Relaxed surfaces of Sc2FeCu (Fm-3m)

Miller indices refer to the conventional cell with roughly a = 6.4 Å. A slab's termination, or an adsorbate's site, needn't be the most stable one. Unless it was free, the lattice is the bulk crystal's, which may come from another functional.

A (110) slab (6 Cu, 6 Fe and 12 Sc atoms), relaxed in r2SCAN:
24
Lattice="4.521 0 0 0 6.4331 0 0 0 26.2024" pbc="T T F"
Sc 2.26 1.621 7.402
Sc 2.26 4.812 7.402
Fe 0 0 7.621
Cu 0 3.217 7.687
Fe 2.26 3.217 9.549
Cu 2.26 0 9.622
Sc 0 1.609 9.77
Sc 0 4.824 9.77
Fe 0 0 12.029
Sc 2.26 1.613 11.957
Cu 0 3.217 12.028
Sc 2.26 4.82 11.957
Cu 2.26 0 14.174
Sc 0 1.604 14.245
Fe 2.26 3.217 14.174
Sc 0 4.83 14.245
Sc 2.26 1.607 16.433
Sc 2.26 4.826 16.433
Cu 0 3.217 16.58
Fe 0 0 16.653
Cu 2.26 0 18.516
Fe 2.26 3.217 18.58
Sc 0 1.595 18.8
Sc 0 4.838 18.8

A (111) slab (6 Cu, 6 Fe and 12 Sc atoms), relaxed in r2SCAN:
24
Lattice="4.521 0 0 0 7.8628 0 0 0 25.9967" pbc="T T F"
Cu 2.26 3.903 7.844
Sc 0 5.571 8.244
Sc 2.26 1.126 8.298
Fe 0 2.814 9.046
Fe 2.26 6.558 9.45
Sc 0 0.098 10.258
Sc 2.26 3.968 10.317
Cu 0 5.343 11.011
Cu 2.26 1.328 11.113
Sc 0 2.688 12.104
Sc 2.26 6.621 12.157
Fe 0 0.097 12.963
Fe 2.26 3.962 13.035
Sc 0 5.303 13.84
Sc 2.26 1.372 13.894
Cu 0 2.734 14.881
Cu 2.26 6.58 14.986
Sc 0 0.093 15.68
Sc 2.26 3.962 15.739
Fe 0 5.365 16.546
Fe 2.26 1.245 16.955
Sc 0 2.937 17.697
Sc 2.26 6.346 17.754
Cu 0 0.153 18.151

A (331) slab (14 Cu, 14 Fe and 28 Sc atoms), relaxed in r2SCAN with the first 22 atoms held:
56
Lattice="4.521 0 0 0 19.8217 0 0 0 25.1709" pbc="T T F"
Sc 0 0.019 10.751
Sc 2.26 9.93 10.751
Fe 2.26 1.585 11.118
Fe 0 11.496 11.118
Sc 0 3.151 11.485
Sc 2.26 13.062 11.485
Cu 2.26 4.717 11.852
Cu 0 14.628 11.852
Sc 0 6.283 12.219
Sc 2.26 16.194 12.219
Fe 2.26 7.849 12.585
Fe 0 17.759 12.585
Sc 0 9.414 12.952
Sc 2.26 19.325 12.952
Cu 0 1.069 13.319
Cu 2.26 10.98 13.319
Sc 2.26 2.635 13.686
Sc 0 12.546 13.686
Fe 0 4.201 14.053
Fe 2.26 14.112 14.053
Sc 2.26 5.767 14.42
Sc 0 15.678 14.42
Sc 2.26 17.25 7.726
Cu 0 15.812 7.852
Sc 0 6.801 7.997
Fe 0 18.729 8.297
Fe 2.26 8.712 8.354
Sc 2.26 0.619 8.541
Sc 0 10.329 8.493
Cu 0 2.131 9.094
Cu 2.26 11.893 9.067
Sc 2.26 3.818 9.175
Sc 0 13.502 9.251
Fe 2.26 15.154 9.476
Fe 0 5.193 9.809
Sc 2.26 6.742 10.114
Sc 0 16.741 10.133
Cu 0 8.331 10.306
Cu 2.26 18.324 10.279
Cu 0 7.284 14.892
Cu 2.26 17.277 14.865
Sc 2.26 8.867 15.037
Sc 0 18.866 15.057
Fe 2.26 0.592 15.36
Fe 0 10.454 15.696
Sc 2.26 12.106 15.919
Sc 0 1.968 15.997
Cu 2.26 3.655 16.077
Cu 0 13.715 16.103
Sc 0 5.167 16.63
Sc 2.26 15.28 16.678
Fe 0 16.896 16.817
Fe 2.26 6.879 16.873
Sc 2.26 18.808 17.175
Cu 2.26 9.796 17.319
Sc 0 8.358 17.445

A (100) slab (4 Cu, 4 Fe and 8 Sc atoms, net moment 1.7 μB), relaxed in r2SCAN with the first 8 atoms held:
16
Lattice="4.521 0 0 0 4.521 0 0 0 26.1579" pbc="T T F"
Sc 2.26 0 10.667
Sc 0 2.26 10.667
Cu 0 0 12.275
Fe 2.26 2.26 12.275
Sc 2.26 0 13.883
Sc 0 2.26 13.883
Fe 0 0 15.491
Cu 2.26 2.26 15.491
Sc 2.26 0 7.537
Sc 0 2.26 7.537
Fe 0 0 8.92
Cu 2.26 2.26 9.061
Sc 2.26 0 17.105
Sc 0 2.26 17.105
Cu 0 0 18.63
Fe 2.26 2.26 18.734
